Relaxed structures: Fm-3m NaH(100) on P63/mmc MoSe2(0001)

5 cells of NaH(100) on 6 of MoSe2(0001), with [011] along [11-20]; the film is strained by +2.2% and −1.6% in the plane and +0.0% along its normal. The learned potential PET-MAD placed the film on the substrate, for up to three pairs of terminations. DFT then relaxed up to 6 Å on each side of the interface, with the rest of the substrate held and the rest of the film rigid, and the same atoms of each slab alone.

The interface (40 H, 24 Mo, 40 Na and 48 Se atoms), relaxed in r2SCAN+rVV10:
152
Lattice="3.31 0 0 0 17.1991 0 0 0 56" pbc="T T F"
Se 1.66 0.955 6.662
Se 0.005 3.822 6.662
Se 1.66 6.688 6.662
Se 0.005 9.555 6.662
Se 1.66 12.421 6.662
Se 0.005 15.288 6.662
Mo 0.003 1.91 8.316
Mo 1.658 4.777 8.316
Mo 0.003 7.643 8.316
Mo 1.658 10.51 8.316
Mo 0.003 13.376 8.316
Mo 1.658 16.243 8.316
Se 1.657 0.954 9.965
Se 0.002 3.82 9.965
Se 1.657 6.687 9.965
Se 0.002 9.553 9.965
Se 1.657 12.42 9.965
Se 0.002 15.286 9.965
Se 0 1.911 13.25
Se 1.655 4.777 13.25
Se 0 7.644 13.25
Se 1.655 10.511 13.25
Se 0 13.377 13.25
Se 1.655 16.244 13.25
Mo 1.655 0.956 14.909
Mo 0 3.822 14.909
Mo 1.655 6.689 14.909
Mo 0 9.555 14.909
Mo 1.655 12.422 14.909
Mo 0 15.288 14.909
Se 0 1.911 16.569
Se 1.655 4.777 16.569
Se 0 7.644 16.569
Se 1.655 10.511 16.569
Se 0 13.377 16.569
Se 1.655 16.244 16.569
Se 1.655 0.956 19.813
Se 0 3.822 19.813
Se 1.655 6.689 19.813
Se 0 9.555 19.813
Se 1.655 12.422 19.813
Se 0 15.288 19.813
Mo 0 1.911 21.472
Mo 1.655 4.777 21.472
Mo 0 7.644 21.472
Mo 1.655 10.511 21.472
Mo 0 13.377 21.472
Mo 1.655 16.244 21.472
Se 1.655 0.956 23.132
Se 0 3.822 23.132
Se 1.655 6.689 23.132
Se 0 9.555 23.132
Se 1.655 12.422 23.132
Se 0 15.288 23.132
Se 1.659 4.763 26.331
Se 0.002 7.639 26.302
Se 1.659 10.522 26.31
Se 0.002 13.388 26.346
Se 0.003 1.899 26.368
Se 1.659 16.247 26.374
Mo 1.658 0.958 28.033
Mo 0.004 3.827 27.999
Mo 1.656 6.691 27.961
Mo 0.004 9.553 27.955
Mo 1.657 12.414 27.99
Mo 0.004 15.282 28.024
Se 1.659 4.797 29.645
Se 0.001 7.65 29.612
Se 1.659 10.487 29.624
Se 0.003 1.934 29.679
Se 0.002 13.354 29.656
Se 1.659 16.235 29.681
Na 1.789 2.323 32.744
H 0.129 4.041 32.744
H 0.129 10.947 32.747
H 0.141 0.6 32.785
Na 1.797 5.764 32.776
H 0.156 7.487 32.826
Na 1.797 9.218 32.765
Na 1.791 12.67 32.761
H 0.143 14.392 32.803
Na 1.797 16.097 32.8
H 1.792 2.334 35.147
Na 0.137 0.616 35.158
Na 0.137 4.047 35.153
H 1.794 5.763 35.156
Na 0.14 7.495 35.159
H 1.794 9.225 35.151
Na 0.137 10.939 35.15
H 1.792 12.652 35.151
Na 0.138 14.374 35.162
H 1.793 16.096 35.168
H 0.138 0.614 37.54
Na 1.793 2.334 37.54
H 0.138 4.054 37.54
Na 1.793 5.774 37.54
H 0.138 7.494 37.54
Na 1.793 9.214 37.54
H 0.138 10.934 37.54
Na 1.793 12.654 37.54
H 0.138 14.374 37.54
Na 1.793 16.094 37.54
Na 0.138 0.614 39.92
H 1.793 2.334 39.92
Na 0.138 4.054 39.92
H 1.793 5.774 39.92
Na 0.138 7.494 39.92
H 1.793 9.214 39.92
Na 0.138 10.934 39.92
H 1.793 12.654 39.92
Na 0.138 14.374 39.92
H 1.793 16.094 39.92
H 0.138 0.614 42.3
Na 1.793 2.334 42.3
H 0.138 4.054 42.3
Na 1.793 5.774 42.3
H 0.138 7.494 42.3
Na 1.793 9.214 42.3
H 0.138 10.934 42.3
Na 1.793 12.654 42.3
H 0.138 14.374 42.3
Na 1.793 16.094 42.3
Na 0.138 0.614 44.68
H 1.793 2.334 44.68
Na 0.138 4.054 44.68
H 1.793 5.774 44.68
Na 0.138 7.494 44.68
H 1.793 9.214 44.68
Na 0.138 10.934 44.68
H 1.793 12.654 44.68
Na 0.138 14.374 44.68
H 1.793 16.094 44.68
H 0.141 0.621 47.045
H 0.141 4.061 47.045
H 0.141 7.501 47.045
H 0.141 10.941 47.045
H 0.141 14.381 47.045
Na 1.803 2.341 47.051
Na 1.803 5.781 47.051
Na 1.803 9.221 47.051
Na 1.803 12.661 47.051
Na 1.803 16.1 47.051
Na 0.14 0.615 49.417
H 1.79 2.339 49.439
Na 0.14 4.055 49.417
H 1.79 5.779 49.439
Na 0.14 7.495 49.417
H 1.79 9.219 49.439
Na 0.14 10.934 49.417
H 1.79 12.659 49.439
Na 0.14 14.374 49.417
H 1.79 16.099 49.439

The strained slab of Fm-3m NaH(100) alone (40 H and 40 Na atoms), relaxed in r2SCAN+rVV10:
80
Lattice="3.31 0 0 0 17.1991 0 0 0 30.24" pbc="T T F"
H 0.132 0.619 6.802
Na 1.79 2.332 6.812
H 0.132 4.056 6.805
Na 1.793 5.771 6.813
H 0.132 7.497 6.79
Na 1.796 9.212 6.815
H 0.136 10.938 6.808
Na 1.793 12.652 6.816
H 0.133 14.375 6.8
Na 1.795 16.089 6.817
Na 0.135 0.614 9.187
H 1.787 2.336 9.192
Na 0.136 4.048 9.192
H 1.788 5.779 9.19
Na 0.136 7.489 9.187
H 1.787 9.212 9.191
Na 0.137 10.931 9.189
H 1.788 12.656 9.193
Na 0.136 14.366 9.191
H 1.789 16.094 9.19
H 0.133 0.612 11.551
Na 1.788 2.332 11.551
H 0.133 4.052 11.551
Na 1.788 5.772 11.551
H 0.133 7.492 11.551
Na 1.788 9.211 11.551
H 0.133 10.931 11.551
Na 1.788 12.651 11.551
H 0.133 14.371 11.551
Na 1.788 16.091 11.551
Na 0.133 0.612 13.931
H 1.788 2.332 13.931
Na 0.133 4.052 13.931
H 1.788 5.772 13.931
Na 0.133 7.492 13.931
H 1.788 9.211 13.931
Na 0.133 10.931 13.931
H 1.788 12.651 13.931
Na 0.133 14.371 13.931
H 1.788 16.091 13.931
H 0.133 0.612 16.311
Na 1.788 2.332 16.311
H 0.133 4.052 16.311
Na 1.788 5.772 16.311
H 0.133 7.492 16.311
Na 1.788 9.211 16.311
H 0.133 10.931 16.311
Na 1.788 12.651 16.311
H 0.133 14.371 16.311
Na 1.788 16.091 16.311
Na 0.133 0.612 18.69
H 1.788 2.332 18.69
Na 0.133 4.052 18.69
H 1.788 5.772 18.69
Na 0.133 7.492 18.69
H 1.788 9.211 18.69
Na 0.133 10.931 18.69
H 1.788 12.651 18.69
Na 0.133 14.371 18.69
H 1.788 16.091 18.69
H 0.136 0.619 21.056
Na 1.798 2.338 21.062
H 0.136 4.059 21.056
Na 1.798 5.778 21.062
H 0.136 7.498 21.056
Na 1.798 9.218 21.062
H 0.136 10.938 21.056
Na 1.798 12.658 21.062
H 0.136 14.378 21.056
Na 1.798 16.098 21.062
Na 0.136 0.613 23.428
H 1.786 2.337 23.45
Na 0.136 4.052 23.428
H 1.786 5.777 23.45
Na 0.136 7.492 23.428
H 1.786 9.216 23.45
Na 0.136 10.932 23.428
H 1.786 12.656 23.45
Na 0.136 14.372 23.428
H 1.786 16.096 23.45
